Relaxed structures from a DFT study of the aqueous equilibrium [Ga(HO2)(H2O)5]²⁺ ⇌ [Ga(HO2)(OH)(H2O)4]⁺ + H⁺; ligand, in any protonation state: peroxide

They can include metastable forms and fragments. Learned potentials proposed many of the starting structures.

A dissolved species (1 Ga, 11 H and 7 O atoms, charge +2, singlet), relaxed in B3LYP-D4 in a continuum of water:
19
pbc="F F F"
Ga -0.04 -0.083 0.167
O 0.162 -1.961 -0.068
O -0.515 -2.416 -1.271
O -1.357 0.07 -1.352
O 1.249 -0.155 1.725
O -0.254 1.901 0.484
O -1.583 -0.302 1.465
O 1.56 0.37 -1.026
H 0.948 0.225 2.57
H -1.711 0.394 2.133
H 1.803 -0.329 -1.658
H 0.545 2.373 0.782
H -1.111 0.684 -2.067
H 2.142 0.194 1.561
H 0.226 -2.603 -1.875
H -1.328 -0.841 -1.736
H -0.638 2.433 -0.236
H 1.509 1.199 -1.533
H -1.605 -1.154 1.936

A dissolved species (1 Ga, 11 H and 7 O atoms, charge +2, singlet), relaxed in B3LYP-D4 in a continuum of water:
19
pbc="F F F"
Ga -0.013 0.106 0.203
O -1.851 0.406 -0.198
O -2.388 -0.687 -0.99
O 0.235 2.07 0.586
O 0.672 0.384 -1.712
O -0.201 -1.878 -0.104
O -0.304 -0.214 2.194
O 1.937 -0.128 0.657
H -2.335 -0.344 -1.9
H -0.373 2.673 0.122
H 1.133 2.427 0.464
H 0.308 1.169 -2.16
H 0.528 -0.364 -2.319
H -1.03 -1.958 -0.63
H 0.508 -2.322 -0.6
H -1.025 -0.836 2.396
H -0.479 0.586 2.721
H 2.532 -0.317 -0.09
H 2.147 -0.771 1.358

A dissolved species with 12 outer waters (1 Ga, 35 H and 19 O atoms, charge +2, singlet), relaxed in B3LYP-D4 in a continuum of water:
55
pbc="F F F"
Ga -0.57 -0.501 1.02
O -2.473 -0.074 0.677
O -3.076 -0.986 -0.273
O -0.162 1.417 1.505
O -0.031 -0.03 -0.854
O -0.966 -2.402 0.479
O -0.956 -0.947 2.934
O 1.324 -1.031 1.372
H -2.879 -0.586 -1.161
H -0.885 2.026 1.213
H 0.686 1.743 1.069
H -0.423 0.809 -1.208
H -0.137 -0.696 -1.58
H -1.826 -2.313 0.006
H -0.321 -2.843 -0.151
H -1.909 -0.796 3.176
H -0.392 -0.487 3.627
H 1.875 -1.187 0.553
H 1.854 -0.439 1.969
O 2.082 2.208 0.355
H 2.705 1.471 0.445
H 1.934 2.296 -0.618
O 0.586 0.186 4.748
H 0.248 1.045 5.044
H 1.402 0.392 4.235
O -2.521 -0.138 -2.819
H -1.76 -0.715 -3.057
H -3.207 -0.305 -3.484
O 0.764 -3.46 -1.214
H 1.597 -2.949 -1.064
H 0.995 -4.4 -1.152
O -2.377 2.568 0.397
H -2.686 1.626 0.452
H -3.079 3.123 0.77
O -1.176 2.141 -2.031
H -1.672 2.482 -1.252
H -1.775 1.494 -2.466
O 2.746 0.52 3.062
H 3.6 0.164 3.355
H 2.93 1.428 2.77
O -0.152 -1.592 -3.063
H 0.705 -1.164 -3.293
H 0.093 -2.432 -2.619
O -3.611 -0.509 3.065
H -3.39 -0.269 2.127
H -3.885 0.321 3.485
O 2.732 -1.617 -0.827
H 2.645 -1.06 -1.643
H 3.676 -1.804 -0.72
O 1.534 2.355 -2.348
H 0.548 2.391 -2.342
H 1.83 3.123 -2.86
O 2.25 -0.189 -3.105
H 2.035 0.755 -2.901
H 2.922 -0.164 -3.803

A dissolved species (1 Ga, 10 H and 7 O atoms, charge +1, singlet), relaxed in B3LYP-D4 in a continuum of water:
18
pbc="F F F"
Ga -0.358 -0.034 -0.052
O 0.939 -0.765 1.168
O 2.296 -0.369 0.84
O 1.162 0.379 -1.402
O -0.108 1.836 0.89
O -0.545 -1.96 -0.88
O -1.749 0.62 -1.086
O -1.739 -0.529 1.418
H -1.405 -1.062 2.159
H 0.261 -2.501 -0.821
H 1.174 1.294 -1.73
H 0.78 2.019 1.241
H -1.457 0.808 -1.989
H 2.474 0.354 1.469
H -0.812 -1.969 -1.815
H -2.527 -0.992 1.086
H 1.962 0.271 -0.834
H -0.345 2.601 0.338

A dissolved species (1 Ga, 8 H and 6 O atoms, charge +1, singlet), relaxed in B3LYP-D4 in a continuum of water:
15
pbc="F F F"
Ga 0.461 -0.007 -0.131
O -0.483 -0.022 -1.76
O -1.357 -1.17 -1.909
O -0.626 0.763 1.356
O 0.943 1.925 -0.664
O -0.26 -1.867 0.354
O 2.215 -0.337 0.237
H -2.242 -0.771 -1.821
H -0.349 1.633 1.698
H -0.813 0.2 2.128
H 0.207 2.547 -0.796
H 1.591 2.376 -0.096
H -0.935 -2.032 -0.346
H -0.696 -1.988 1.215
H 2.344 -1.25 0.533

A dissolved species (1 Ga, 10 H and 7 O atoms, charge +1, singlet), relaxed in B3LYP-D4 in a continuum of water:
18
pbc="F F F"
Ga -0.193 -0.167 -0.255
O 1.221 -0.639 0.961
O 1.453 0.387 1.961
O 1.285 0.311 -1.682
O -0.19 1.783 0.462
O -0.084 -2.164 -0.817
O -1.541 0.068 -1.505
O -1.572 -0.661 1.253
H -2.432 -0.213 1.179
H 0.754 -2.622 -0.635
H 1.007 0.964 -2.347
H 0.472 1.722 1.191
H -1.918 0.957 -1.446
H 1.013 0.024 2.752
H -0.276 -2.318 -1.758
H -1.266 -0.51 2.163
H 2.117 0.642 -1.305
H 0.152 2.437 -0.172

A dissolved species (1 Ga, 10 H and 7 O atoms, charge +1, singlet), relaxed in B3LYP-D4 in a continuum of water:
18
pbc="F F F"
Ga -0.093 0.092 -0.311
O 1.301 -0.043 1.009
O 0.8 -0.441 2.314
O 1.502 0.571 -1.575
O -0.252 2.142 0.153
O 0.149 -1.955 -0.717
O -1.359 0.23 -1.657
O -1.515 -0.415 1.098
H -2.179 0.275 1.269
H -0.652 -2.404 -1.036
H 2.39 0.39 -1.22
H 0.032 2.376 1.053
H -1.094 0.87 -2.334
H 1.135 -1.351 2.403
H 0.477 -2.484 0.03
H -0.966 -0.495 1.916
H 1.465 0.122 -2.437
H -1.141 2.519 0.04

A dissolved species (1 Ga, 10 H and 7 O atoms, charge +1, singlet), relaxed in B3LYP-D4 in a continuum of water:
18
pbc="F F F"
Ga -0.239 -0.315 -0.188
O -0.691 2.321 -1.132
O -1.105 0.945 -1.366
O -1.296 -1.807 -0.538
O 0.998 1.19 0.5
O -1.36 0.256 1.487
O 1.21 -0.74 -1.646
O 0.954 -1.504 1.022
H 0.56 -2.371 1.217
H -1.92 -1.632 -1.257
H 2.089 -0.992 -1.315
H 0.632 1.964 0.001
H -2.026 -0.412 1.725
H -1.45 2.694 -0.647
H 1.217 -1.126 1.879
H -0.86 0.441 2.3
H 1.927 1.099 0.23
H 1.358 -0.011 -2.273

A dissolved species (1 Ga, 10 H and 7 O atoms, charge +1, singlet), relaxed in B3LYP-D4 in a continuum of water:
18
pbc="F F F"
Ga -0.158 0.372 -0.286
O -2.083 0.469 -0.181
O -2.667 -0.588 0.628
O -0.284 -1.564 0.4
O 0.1 0.924 1.725
O 1.913 0.012 -0.344
O -0.175 -0.518 -2.175
O 0.034 2.107 -0.922
H -2.833 -0.146 1.48
H 0.286 -1.792 1.153
H -1.222 -1.59 0.722
H 0.582 0.304 2.298
H 0.545 1.784 1.825
H 2.181 -0.923 -0.374
H 2.412 0.408 0.391
H 0.089 -1.454 -2.209
H 0.365 -0.06 -2.841
H 0.916 2.255 -1.29

A dissolved species with 12 outer waters (1 Ga, 34 H and 19 O atoms, charge +1, singlet), relaxed in B3LYP-D4 in a continuum of water:
54
pbc="F F F"
Ga 0.005 0.822 -0.057
O 1.099 0.25 1.499
O 0.352 0.146 2.738
O 1.59 0.449 -1.221
O 0.775 2.764 0.111
O -0.652 -1.123 -0.145
O -1.123 1.33 -1.495
O -1.498 1.297 1.277
H -1.627 2.28 1.333
H -1.51 -1.204 -0.621
H 2.51 0.358 -0.839
H 1.573 2.793 0.691
H -0.639 1.405 -2.345
H -0.025 -0.778 2.68
H -0.722 -1.603 0.727
H -1.093 1.016 2.133
H 1.464 -0.224 -1.943
H 0.11 3.387 0.492
O 4.032 0.269 -0.142
H 3.906 0.978 0.525
H 3.84 -0.557 0.348
O -2.672 3.492 -1.368
H -2.089 2.68 -1.454
H -2.422 4.065 -2.108
O 1.508 -3.848 2.676
H 2.015 -3.222 2.101
H 1.54 -4.7 2.214
O 1.091 -1.125 -3.31
H 0.286 -1.71 -3.312
H 1.787 -1.609 -3.778
O -0.676 -2.267 2.262
H -1.515 -2.55 2.699
H 0.007 -2.961 2.436
O -1.213 -2.536 -3.348
H -1.832 -1.943 -2.859
H -1.182 -3.352 -2.827
O 0.091 1.366 -4.058
H 0.821 1.998 -4.125
H 0.526 0.494 -3.92
O -2.694 -0.741 -1.896
H -2.222 0.143 -1.811
H -3.633 -0.589 -1.717
O 2.627 -1.919 1.057
H 2.355 -2.25 0.188
H 2.009 -1.157 1.236
O 2.95 2.133 1.648
H 2.304 1.389 1.801
H 3.2 2.47 2.521
O -1.506 3.97 0.984
H -2.018 3.989 0.13
H -1.817 4.705 1.531
O -3.024 -3.048 3.443
H -3.172 -2.624 4.303
H -3.797 -2.797 2.913
